Relaxed structures from a DFT study of these cases:
- a 2-atom Co cluster on Ru(0001)
- a single Co adatom on Ru(0001)
- a 3-atom Co cluster on Ru(0001)
- a 4-atom Co cluster on Ru(0001)
- a 5-atom Co cluster on Ru(0001)
- a 6-atom Co cluster on Ru(0001)

They can include metastable forms and reference structures, such as a clean host or a free molecule. Learned potentials proposed many of the starting structures, and made any amorphous part.

A slab (Co5Ru64, net moment 12.2 μB), relaxed in r2SCAN+rVV10 with the first 32 atoms held:
69
Lattice="10.7864 0 0 5.3932 9.3413 0 0 0 24.9" pbc="T T F"
Ru 0 0 2
Ru 2.697 0 2
Ru 5.393 0 2
Ru 8.09 0 2
Ru 1.348 2.335 2
Ru 4.045 2.335 2
Ru 6.742 2.335 2
Ru 9.438 2.335 2
Ru 2.697 4.671 2
Ru 5.393 4.671 2
Ru 8.09 4.671 2
Ru 10.786 4.671 2
Ru 4.045 7.006 2
Ru 6.742 7.006 2
Ru 9.438 7.006 2
Ru 12.135 7.006 2
Ru 2.697 1.557 4.127
Ru 5.393 1.557 4.127
Ru 8.09 1.557 4.127
Ru 10.786 1.557 4.127
Ru 4.045 3.892 4.127
Ru 6.742 3.892 4.127
Ru 9.438 3.892 4.127
Ru 12.135 3.892 4.127
Ru 5.393 6.228 4.127
Ru 8.09 6.228 4.127
Ru 10.786 6.228 4.127
Ru 13.483 6.228 4.127
Ru 6.742 8.563 4.127
Ru 9.438 8.563 4.127
Ru 12.135 8.563 4.127
Ru 14.831 8.563 4.127
Ru 0.022 0.006 6.229
Ru 8.071 0.005 6.23
Ru 1.362 2.338 6.24
Ru 6.73 2.337 6.241
Ru 9.439 2.346 6.239
Ru 4.045 6.984 6.242
Ru 6.741 7.006 6.244
Ru 12.136 7.007 6.24
Ru 2.698 0.005 6.253
Ru 5.394 0.004 6.252
Ru 4.046 2.335 6.259
Ru 2.704 4.667 6.25
Ru 5.388 4.671 6.258
Ru 8.091 4.668 6.252
Ru 10.787 4.668 6.25
Ru 9.438 7.007 6.254
Ru 2.694 1.555 8.315
Ru 5.397 1.555 8.314
Ru 8.051 1.597 8.335
Ru 10.822 1.598 8.33
Ru 4.044 3.891 8.318
Ru 6.741 3.896 8.314
Ru 9.438 3.9 8.342
Ru 12.141 3.896 8.311
Ru 5.416 6.212 8.344
Ru 8.076 6.227 8.313
Ru 10.798 6.224 8.312
Ru 13.455 6.212 8.342
Ru 6.788 8.54 8.345
Ru 12.093 8.534 8.345
Ru 14.84 8.546 8.262
Ru 9.439 8.56 8.31
Co 13.544 9.303 10.236
Co 16.102 9.326 10.23
Co 9.433 1.972 10.338
Co 14.761 7.172 10.275
Co 14.829 8.91 12.047

A slab (Co5Ru64, net moment 9.4 μB), relaxed in RPBE with the first 32 atoms held:
69
Lattice="10.9376 0 0 5.4688 9.4723 0 0 0 25.2491" pbc="T T F"
Ru 0 0 2.028
Ru 2.735 0 2.028
Ru 5.469 0 2.028
Ru 8.203 0 2.028
Ru 1.367 2.368 2.028
Ru 4.102 2.368 2.028
Ru 6.837 2.368 2.028
Ru 9.57 2.368 2.028
Ru 2.735 4.737 2.028
Ru 5.469 4.737 2.028
Ru 8.203 4.737 2.028
Ru 10.937 4.737 2.028
Ru 4.102 7.104 2.028
Ru 6.836 7.104 2.028
Ru 9.57 7.104 2.028
Ru 12.305 7.104 2.028
Ru 2.735 1.579 4.185
Ru 5.469 1.579 4.185
Ru 8.203 1.579 4.185
Ru 10.937 1.579 4.185
Ru 4.102 3.947 4.185
Ru 6.836 3.947 4.185
Ru 9.57 3.947 4.185
Ru 12.305 3.947 4.185
Ru 5.469 6.315 4.185
Ru 8.203 6.315 4.185
Ru 10.937 6.315 4.185
Ru 13.672 6.315 4.185
Ru 6.837 8.683 4.185
Ru 9.57 8.683 4.185
Ru 12.305 8.683 4.185
Ru 15.039 8.683 4.185
Ru 2.752 0.017 6.318
Ru 5.472 0.007 6.337
Ru 8.2 0.007 6.337
Ru 10.92 0.017 6.318
Ru 1.367 2.37 6.337
Ru 4.104 2.363 6.343
Ru 6.836 2.37 6.347
Ru 9.569 2.363 6.343
Ru 2.737 4.739 6.337
Ru 5.47 4.726 6.329
Ru 8.203 4.726 6.329
Ru 10.935 4.738 6.337
Ru 6.836 7.085 6.302
Ru 9.579 7.102 6.333
Ru 12.305 7.105 6.338
Ru 15.031 7.102 6.333
Ru 5.471 1.576 8.425
Ru 8.201 1.576 8.425
Ru 4.095 3.94 8.423
Ru 9.577 3.94 8.423
Ru 6.836 3.957 8.418
Ru 12.305 3.959 8.421
Ru 6.836 8.699 8.389
Ru 12.305 8.681 8.43
Ru 2.732 1.603 8.457
Ru 10.94 1.603 8.457
Ru 5.484 6.257 8.46
Ru 8.188 6.256 8.46
Ru 10.966 6.304 8.464
Ru 13.643 6.304 8.464
Ru 9.604 8.729 8.462
Ru 15.005 8.729 8.461
Co 4.346 7.211 10.365
Co 6.836 7.242 10.386
Co 9.327 7.212 10.365
Co 5.566 9.291 10.417
Co 8.106 9.291 10.417

A slab (Co5Ru64, net moment 10 μB), relaxed in RPBE with the first 32 atoms held:
69
Lattice="10.9376 0 0 5.4688 9.4723 0 0 0 25.2491" pbc="T T F"
Ru 0 0 2.028
Ru 2.735 0 2.028
Ru 5.469 0 2.028
Ru 8.203 0 2.028
Ru 1.367 2.368 2.028
Ru 4.102 2.368 2.028
Ru 6.837 2.368 2.028
Ru 9.57 2.368 2.028
Ru 2.735 4.737 2.028
Ru 5.469 4.737 2.028
Ru 8.203 4.737 2.028
Ru 10.937 4.737 2.028
Ru 4.102 7.104 2.028
Ru 6.836 7.104 2.028
Ru 9.57 7.104 2.028
Ru 12.305 7.104 2.028
Ru 2.735 1.579 4.185
Ru 5.469 1.579 4.185
Ru 8.203 1.579 4.185
Ru 10.937 1.579 4.185
Ru 4.102 3.947 4.185
Ru 6.836 3.947 4.185
Ru 9.57 3.947 4.185
Ru 12.305 3.947 4.185
Ru 5.469 6.315 4.185
Ru 8.203 6.315 4.185
Ru 10.937 6.315 4.185
Ru 13.672 6.315 4.185
Ru 6.837 8.683 4.185
Ru 9.57 8.683 4.185
Ru 12.305 8.683 4.185
Ru 15.039 8.683 4.185
Ru 0.023 0.003 6.314
Ru 2.735 0.004 6.337
Ru 5.468 0.004 6.337
Ru 8.18 0.004 6.314
Ru 1.379 2.37 6.329
Ru 4.102 2.366 6.349
Ru 6.825 2.37 6.329
Ru 9.57 2.377 6.322
Ru 2.743 4.737 6.343
Ru 5.46 4.736 6.343
Ru 8.207 4.731 6.339
Ru 10.934 4.731 6.339
Ru 4.102 7.081 6.331
Ru 6.835 7.1 6.327
Ru 9.57 7.105 6.338
Ru 12.305 7.1 6.328
Ru 2.725 1.577 8.426
Ru 5.478 1.577 8.425
Ru 8.161 1.615 8.447
Ru 10.979 1.616 8.447
Ru 4.102 3.944 8.432
Ru 6.833 3.959 8.423
Ru 12.308 3.958 8.423
Ru 8.195 6.312 8.422
Ru 10.946 6.312 8.422
Ru 9.571 8.682 8.419
Ru 15.039 8.667 8.376
Ru 9.571 3.922 8.467
Ru 5.493 6.303 8.473
Ru 13.648 6.304 8.473
Ru 6.886 8.652 8.458
Ru 12.255 8.652 8.458
Co 15.042 7.28 10.403
Co 13.726 9.437 10.355
Co 16.354 9.438 10.353
Co 9.571 1.959 10.46
Co 15.042 9.002 12.131

A slab (Co6Ru64, net moment 15.7 μB), relaxed in r2SCAN+rVV10 with the first 32 atoms held:
70
Lattice="10.7864 0 0 5.3932 9.3413 0 0 0 24.9" pbc="T T F"
Ru 0 0 2
Ru 2.697 0 2
Ru 5.393 0 2
Ru 8.09 0 2
Ru 1.348 2.335 2
Ru 4.045 2.335 2
Ru 6.742 2.335 2
Ru 9.438 2.335 2
Ru 2.697 4.671 2
Ru 5.393 4.671 2
Ru 8.09 4.671 2
Ru 10.786 4.671 2
Ru 4.045 7.006 2
Ru 6.742 7.006 2
Ru 9.438 7.006 2
Ru 12.135 7.006 2
Ru 2.697 1.557 4.127
Ru 5.393 1.557 4.127
Ru 8.09 1.557 4.127
Ru 10.786 1.557 4.127
Ru 4.045 3.892 4.127
Ru 6.742 3.892 4.127
Ru 9.438 3.892 4.127
Ru 12.135 3.892 4.127
Ru 5.393 6.228 4.127
Ru 8.09 6.228 4.127
Ru 10.786 6.228 4.127
Ru 13.483 6.228 4.127
Ru 6.742 8.563 4.127
Ru 9.438 8.563 4.127
Ru 12.135 8.563 4.127
Ru 14.831 8.563 4.127
Ru 2.696 0.004 6.247
Ru 4.047 2.334 6.249
Ru 12.132 2.334 6.249
Ru 8.09 4.649 6.23
Ru 5.39 4.669 6.246
Ru 10.789 4.669 6.246
Ru 13.483 4.674 6.249
Ru 6.722 7.017 6.23
Ru 9.457 7.017 6.23
Ru 8.09 0 6.257
Ru 6.747 2.329 6.252
Ru 9.433 2.329 6.252
Ru 12.137 7.014 6.252
Ru 14.828 7.014 6.252
Ru 10.794 9.34 6.252
Ru 16.172 9.34 6.252
Ru 2.696 1.602 8.342
Ru 5.394 1.556 8.319
Ru 8.09 1.559 8.313
Ru 10.785 1.556 8.319
Ru 6.744 3.841 8.343
Ru 9.435 3.841 8.343
Ru 4.006 3.87 8.342
Ru 12.174 3.87 8.342
Ru 8.089 6.228 8.264
Ru 13.483 6.228 8.319
Ru 5.35 6.256 8.343
Ru 10.83 6.255 8.343
Ru 6.695 8.586 8.343
Ru 9.484 8.587 8.343
Ru 12.133 8.562 8.312
Ru 14.833 8.562 8.312
Co 5.574 4.775 10.264
Co 8.09 4.784 10.259
Co 10.605 4.776 10.265
Co 6.84 6.949 10.259
Co 9.34 6.949 10.259
Co 8.091 9.132 10.264

A slab (Co6Ru64, net moment 14.9 μB), relaxed in r2SCAN+rVV10 with the first 32 atoms held:
70
Lattice="10.7864 0 0 5.3932 9.3413 0 0 0 24.9" pbc="T T F"
Ru 0 0 2
Ru 2.697 0 2
Ru 5.393 0 2
Ru 8.09 0 2
Ru 1.348 2.335 2
Ru 4.045 2.335 2
Ru 6.742 2.335 2
Ru 9.438 2.335 2
Ru 2.697 4.671 2
Ru 5.393 4.671 2
Ru 8.09 4.671 2
Ru 10.786 4.671 2
Ru 4.045 7.006 2
Ru 6.742 7.006 2
Ru 9.438 7.006 2
Ru 12.135 7.006 2
Ru 2.697 1.557 4.127
Ru 5.393 1.557 4.127
Ru 8.09 1.557 4.127
Ru 10.786 1.557 4.127
Ru 4.045 3.892 4.127
Ru 6.742 3.892 4.127
Ru 9.438 3.892 4.127
Ru 12.135 3.892 4.127
Ru 5.393 6.228 4.127
Ru 8.09 6.228 4.127
Ru 10.786 6.228 4.127
Ru 13.483 6.228 4.127
Ru 6.742 8.563 4.127
Ru 9.438 8.563 4.127
Ru 12.135 8.563 4.127
Ru 14.831 8.563 4.127
Ru 4.047 2.337 6.246
Ru 6.738 2.314 6.236
Ru 9.446 2.33 6.243
Ru 5.372 4.678 6.237
Ru 8.106 4.681 6.221
Ru 10.797 4.679 6.241
Ru 6.741 7.015 6.242
Ru 9.45 7.011 6.242
Ru 14.821 7.006 6.247
Ru 13.477 9.333 6.248
Ru 0 0 6.251
Ru 5.4 0 6.257
Ru 12.132 2.337 6.256
Ru 2.7 4.676 6.256
Ru 12.135 7.006 6.259
Ru 8.09 9.338 6.256
Ru 5.364 1.541 8.348
Ru 8.096 1.512 8.341
Ru 10.805 1.539 8.348
Ru 2.7 1.559 8.314
Ru 4.013 3.873 8.349
Ru 6.725 3.882 8.256
Ru 9.492 3.911 8.332
Ru 12.14 3.892 8.314
Ru 10.783 6.226 8.31
Ru 13.486 6.229 8.316
Ru 5.359 6.258 8.339
Ru 8.132 6.266 8.332
Ru 6.734 8.585 8.347
Ru 9.441 8.568 8.314
Ru 12.137 8.565 8.315
Ru 14.827 8.561 8.317
Co 8.041 4.639 10.236
Co 6.771 2.459 10.27
Co 9.171 2.524 10.319
Co 5.504 4.636 10.264
Co 6.769 6.668 10.325
Co 6.878 4.001 12.031

A slab (Co6Ru64, net moment 11.2 μB), relaxed in RPBE with the first 32 atoms held:
70
Lattice="10.9376 0 0 5.4688 9.4723 0 0 0 25.2491" pbc="T T F"
Ru 0 0 2.028
Ru 2.735 0 2.028
Ru 5.469 0 2.028
Ru 8.203 0 2.028
Ru 1.367 2.368 2.028
Ru 4.102 2.368 2.028
Ru 6.837 2.368 2.028
Ru 9.57 2.368 2.028
Ru 2.735 4.737 2.028
Ru 5.469 4.737 2.028
Ru 8.203 4.737 2.028
Ru 10.937 4.737 2.028
Ru 4.102 7.104 2.028
Ru 6.836 7.104 2.028
Ru 9.57 7.104 2.028
Ru 12.305 7.104 2.028
Ru 2.735 1.579 4.185
Ru 5.469 1.579 4.185
Ru 8.203 1.579 4.185
Ru 10.937 1.579 4.185
Ru 4.102 3.947 4.185
Ru 6.836 3.947 4.185
Ru 9.57 3.947 4.185
Ru 12.305 3.947 4.185
Ru 5.469 6.315 4.185
Ru 8.203 6.315 4.185
Ru 10.937 6.315 4.185
Ru 13.672 6.315 4.185
Ru 6.837 8.683 4.185
Ru 9.57 8.683 4.185
Ru 12.305 8.683 4.185
Ru 15.039 8.683 4.185
Ru 2.734 0.006 6.34
Ru 5.477 -0.001 6.334
Ru 8.203 0 6.346
Ru 10.93 -0.001 6.334
Ru 1.366 2.367 6.341
Ru 4.103 2.367 6.341
Ru 6.84 2.362 6.334
Ru 9.566 2.362 6.334
Ru 2.735 4.738 6.341
Ru 5.464 4.733 6.34
Ru 8.203 4.71 6.305
Ru 10.943 4.733 6.34
Ru 6.813 7.117 6.305
Ru 9.593 7.117 6.306
Ru 12.308 7.111 6.334
Ru 15.036 7.111 6.334
Ru 5.469 1.579 8.428
Ru 8.203 1.586 8.42
Ru 10.938 1.579 8.428
Ru 8.203 6.315 8.372
Ru 13.672 6.315 8.428
Ru 12.299 8.68 8.42
Ru 15.045 8.68 8.42
Ru 2.734 1.622 8.468
Ru 4.065 3.926 8.467
Ru 6.856 3.897 8.466
Ru 9.551 3.897 8.466
Ru 12.342 3.926 8.467
Ru 5.436 6.357 8.466
Ru 10.971 6.357 8.466
Ru 6.783 8.691 8.466
Ru 9.623 8.691 8.466
Co 5.721 4.882 10.372
Co 8.203 4.916 10.409
Co 10.685 4.882 10.372
Co 6.992 7.015 10.41
Co 9.414 7.015 10.41
Co 8.203 9.181 10.371

A slab (Co6Ru64, net moment 11.9 μB), relaxed in RPBE with the first 32 atoms held:
70
Lattice="10.9376 0 0 5.4688 9.4723 0 0 0 25.2491" pbc="T T F"
Ru 0 0 2.028
Ru 2.735 0 2.028
Ru 5.469 0 2.028
Ru 8.203 0 2.028
Ru 1.367 2.368 2.028
Ru 4.102 2.368 2.028
Ru 6.837 2.368 2.028
Ru 9.57 2.368 2.028
Ru 2.735 4.737 2.028
Ru 5.469 4.737 2.028
Ru 8.203 4.737 2.028
Ru 10.937 4.737 2.028
Ru 4.102 7.104 2.028
Ru 6.836 7.104 2.028
Ru 9.57 7.104 2.028
Ru 12.305 7.104 2.028
Ru 2.735 1.579 4.185
Ru 5.469 1.579 4.185
Ru 8.203 1.579 4.185
Ru 10.937 1.579 4.185
Ru 4.102 3.947 4.185
Ru 6.836 3.947 4.185
Ru 9.57 3.947 4.185
Ru 12.305 3.947 4.185
Ru 5.469 6.315 4.185
Ru 8.203 6.315 4.185
Ru 10.937 6.315 4.185
Ru 13.672 6.315 4.185
Ru 6.837 8.683 4.185
Ru 9.57 8.683 4.185
Ru 12.305 8.683 4.185
Ru 15.039 8.683 4.185
Ru 0.002 0.001 6.338
Ru 5.475 0.002 6.342
Ru 6.83 2.348 6.323
Ru 4.102 2.368 6.331
Ru 9.577 2.362 6.328
Ru 12.3 2.368 6.341
Ru 2.739 4.741 6.342
Ru 5.448 4.741 6.323
Ru 8.218 4.745 6.308
Ru 10.946 4.742 6.326
Ru 6.834 7.113 6.328
Ru 9.58 7.109 6.326
Ru 12.303 7.104 6.346
Ru 15.029 7.103 6.333
Ru 8.201 9.468 6.341
Ru 13.665 9.464 6.333
Ru 2.73 1.577 8.425
Ru 6.821 3.938 8.388
Ru 12.314 3.945 8.424
Ru 10.928 6.309 8.418
Ru 13.678 6.315 8.425
Ru 9.573 8.691 8.424
Ru 12.308 8.688 8.425
Ru 15.038 8.682 8.427
Ru 8.194 1.526 8.456
Ru 5.447 1.569 8.463
Ru 10.947 1.567 8.472
Ru 4.082 3.933 8.463
Ru 9.62 3.977 8.451
Ru 5.419 6.335 8.456
Ru 8.253 6.343 8.452
Ru 6.831 8.696 8.472
Co 6.925 2.493 10.426
Co 9.331 2.537 10.403
Co 8.149 4.703 10.394
Co 5.623 4.751 10.426
Co 6.863 6.809 10.405
Co 6.938 4.006 12.159
